Relaxed structures from a DFT study of the reaction H* + H* → H2(g) (recombinative desorption) at the two atoms of one dimer (Si-H and Si-H) on H-covered Si0.25Ge0.75(001)-2×1, strained to the lattice of Si (−3.0%)

They can include metastable forms and reference structures, such as a clean host or a free molecule. Learned potentials proposed many of the starting structures, and made any amorphous part.

A slab (Ge83H48Si29), relaxed in r2SCAN+rVV10 with the first 64 atoms held:
160
Lattice="15.3748 0 0 0 15.3748 0 0 0 25" pbc="T T F"
H 1.922 0.773 6
H 5.766 0.773 6
H 9.609 0.773 6
H 13.453 0.773 6
H 1.922 3.07 6
H 5.766 3.07 6
H 9.609 3.07 6
H 13.453 3.07 6
H 1.922 4.617 6
H 9.609 4.617 6
H 13.453 4.617 6
H 5.766 4.654 6.033
H 1.922 6.914 6
H 5.766 6.877 6.033
H 9.609 6.914 6
H 13.453 6.914 6
H 1.922 8.461 6
H 5.766 8.461 6
H 9.609 8.461 6
H 13.453 8.498 6.033
H 13.453 10.72 6.033
H 1.922 10.758 6
H 5.766 10.758 6
H 9.609 10.758 6
H 1.922 12.342 6.033
H 5.766 12.342 6.033
H 9.609 12.305 6
H 13.453 12.305 6
H 1.922 14.564 6.033
H 5.766 14.564 6.033
H 9.609 14.601 6
H 13.453 14.601 6
Ge 1.922 1.922 7.026
Ge 5.766 1.922 7.026
Ge 9.609 1.922 7.026
Ge 13.453 1.922 7.026
Ge 1.922 5.766 7.026
Si 5.766 5.766 7.026
Ge 9.609 5.766 7.026
Ge 13.453 5.766 7.026
Ge 1.922 9.609 7.026
Ge 5.766 9.609 7.026
Ge 9.609 9.609 7.026
Si 13.453 9.609 7.026
Si 1.922 13.453 7.026
Si 5.766 13.453 7.026
Ge 9.609 13.453 7.026
Ge 13.453 13.453 7.026
Ge 0 1.922 8.456
Ge 3.844 1.922 8.456
Si 7.687 1.922 8.456
Ge 11.531 1.922 8.456
Ge 0 5.766 8.456
Si 3.844 5.766 8.456
Ge 7.687 5.766 8.456
Ge 11.531 5.766 8.456
Ge 0 9.609 8.456
Ge 3.844 9.609 8.456
Ge 7.687 9.609 8.456
Si 11.531 9.609 8.456
Ge 0 13.453 8.456
Ge 3.844 13.453 8.456
Si 7.687 13.453 8.456
Ge 11.531 13.453 8.456
Si 7.655 0 9.804
Si 11.561 11.507 9.825
Ge 3.839 0.001 9.901
Ge 11.584 0 9.91
Si 15.344 0.003 9.873
Ge 7.654 3.818 9.873
Ge 11.564 3.846 9.903
Ge 15.336 3.844 9.897
Ge 3.878 3.875 9.868
Ge 0.007 7.688 9.906
Ge 3.847 7.659 9.877
Ge 7.665 7.686 9.896
Ge 11.566 7.713 9.871
Ge 3.834 11.527 9.904
Si 15.372 11.528 9.856
Ge 7.667 11.557 9.873
Ge 1.927 3.858 11.246
Si 1.936 7.713 11.25
Si 1.878 11.507 11.218
Ge 9.654 11.529 11.226
Ge 9.56 15.345 11.207
Si 1.876 15.361 11.2
Ge 9.599 3.844 11.258
Ge 9.621 7.717 11.268
Ge 13.456 11.534 11.292
Ge 5.801 15.371 11.346
Si 13.496 0.028 11.351
Ge 5.766 3.846 11.402
Ge 13.453 3.816 11.431
Ge 5.758 7.677 11.385
Ge 13.463 7.682 11.388
Ge 5.763 11.54 11.387
Ge 1.918 1.882 12.597
Ge 9.582 1.896 12.632
Ge 1.919 5.81 12.635
Si 1.923 9.618 12.564
Si 9.618 9.63 12.617
Ge 1.922 13.442 12.569
Si 9.584 13.445 12.592
Ge 9.627 5.776 12.664
Si 13.452 1.87 12.818
Ge 13.454 9.636 12.828
Ge 13.453 13.477 12.774
Ge 5.737 1.906 12.867
Ge 5.786 5.771 12.89
Ge 13.489 5.767 12.896
Ge 5.778 9.605 12.852
Ge 5.781 13.465 12.872
Ge 0.054 1.918 14.146
Si 3.715 1.894 14.14
Ge 11.465 1.896 14.147
Ge 0.128 9.584 14.124
Ge 3.719 9.619 14.126
Ge 0.082 13.444 14.15
Si 7.823 13.444 14.125
Si 3.733 13.469 14.112
Ge 11.414 13.46 14.098
Ge 7.76 1.887 14.226
Si 0.122 5.797 14.18
Ge 3.754 5.767 14.214
Ge 11.466 5.793 14.237
Ge 7.82 9.625 14.168
Ge 11.421 9.599 14.155
Ge 7.802 5.794 14.25
Ge 3.143 3.786 15.448
Ge 0.663 3.865 15.439
Si 0.671 7.679 15.426
Ge 10.808 11.548 15.44
Ge 3.176 11.578 15.421
Si 8.378 11.574 15.404
Si 8.379 15.308 15.422
Ge 3.166 15.36 15.421
Ge 8.403 3.825 15.529
Ge 10.886 3.819 15.492
Ge 3.1 7.712 15.485
Si 8.436 7.73 15.47
Si 10.828 7.716 15.464
Ge 0.703 11.517 15.454
Ge 0.686 15.373 15.465
Ge 10.812 15.354 15.459
H 0.073 7.727 16.791
H 11.396 7.769 16.843
H 3.79 11.568 16.828
H 7.794 11.588 16.777
H 7.812 15.247 16.801
H 3.768 15.341 16.833
H 3.711 3.749 16.874
H 0.079 3.843 16.859
H 11.48 3.764 16.908
H 3.678 7.784 16.906
H 7.876 7.775 16.852
H 0.115 11.496 16.873
H 11.404 11.586 16.854
H 11.403 15.315 16.875
H 0.119 15.362 16.893
H 7.851 3.823 16.963
